Relaxed point defects in BaSrFe2O6 (P4/mmm)

Each is one defect in a periodic cell, named by the atoms that it adds and removes. Nearby atoms may have rearranged, and its site needn't be the most stable one. Unless it was free, the lattice is the bulk crystal's, which may come from another functional.

One O vacancy (Ba8Fe16O47Sr8, net moment 66 μB), relaxed in r2SCAN+U:
79
Lattice="-5.5314 -5.5314 7.7947 -5.5314 5.5314 7.7947 -22.1258 0 15.5894" pbc="T T T"
Ba -5.527 0.002 3.904
O -2.772 0.012 3.901
Fe -8.301 0.006 5.853
Fe -5.527 2.762 5.852
O -8.304 0.009 7.82
Ba -5.53 0.004 7.788
Sr -8.297 2.766 7.798
O -9.659 -4.112 9.743
Fe -11.066 -2.751 9.743
O -9.637 -1.383 9.743
O -6.998 -1.357 9.743
Fe -13.814 -0.004 9.743
Fe -8.324 0.028 9.743
O -9.649 1.414 9.743
O -6.972 1.399 9.743
Fe -11.035 2.739 9.743
O -9.664 4.091 9.743
O -6.939 4.124 9.743
Fe -8.304 5.524 9.743
O -11.069 -2.769 11.7
Sr -8.327 -2.765 11.708
Ba -16.593 0.004 11.699
O -13.831 -0.006 11.7
Ba -11.062 0.001 11.697
O -8.304 0.009 11.667
Sr -13.828 2.736 11.708
O -11.054 2.759 11.667
Sr -8.297 2.766 11.688
Sr -13.781 -2.718 11.763
O -15.179 -4.116 13.637
O -12.464 -4.11 13.643
Fe -16.589 -2.77 13.647
O -15.173 -1.401 13.643
Fe -13.832 0.005 13.647
O -15.181 1.413 13.641
O -12.489 1.411 13.648
Fe -16.589 2.762 13.635
Fe -11.057 2.762 13.634
O -15.184 4.105 13.634
O -12.476 4.118 13.641
O -12.473 -1.411 13.655
O -16.585 -2.772 15.614
Ba -16.59 0.002 15.583
O -13.835 0.012 15.586
Ba -11.088 -0.025 15.56
O -16.6 2.763 15.581
Sr -13.859 2.766 15.573
O -19.413 0.069 15.68
O -20.706 -4.128 17.538
O -17.977 -4.106 17.538
O -17.952 -1.466 17.538
O -20.688 -1.317 17.538
Fe -19.248 -0.12 17.538
O -23.442 1.438 17.538
O -18.174 1.417 17.538
O -20.709 3.952 17.538
O -18.005 4.121 17.538
O -19.413 0.069 19.396
O -22.057 2.712 19.396
O -22.114 -2.772 19.49
Ba -22.151 -0.025 19.517
O -26.241 -4.116 21.439
O -23.527 -4.11 21.433
O -26.236 -1.401 21.433
O -23.536 -1.411 21.421
Fe -24.895 0.005 21.429
O -26.244 1.413 21.435
O -23.552 1.411 21.428
O -26.247 4.105 21.443
O -23.539 4.118 21.435
Sr -24.844 -2.718 23.313
O -24.894 -0.006 23.376
Ba -22.125 0.001 23.379
Sr -24.891 2.736 23.368
O -27.646 2.76 23.381
O -27.588 -2.819 23.475
Fe -27.777 -2.654 25.333
Fe -27.665 2.759 25.333
Fe -30.427 0.006 29.224
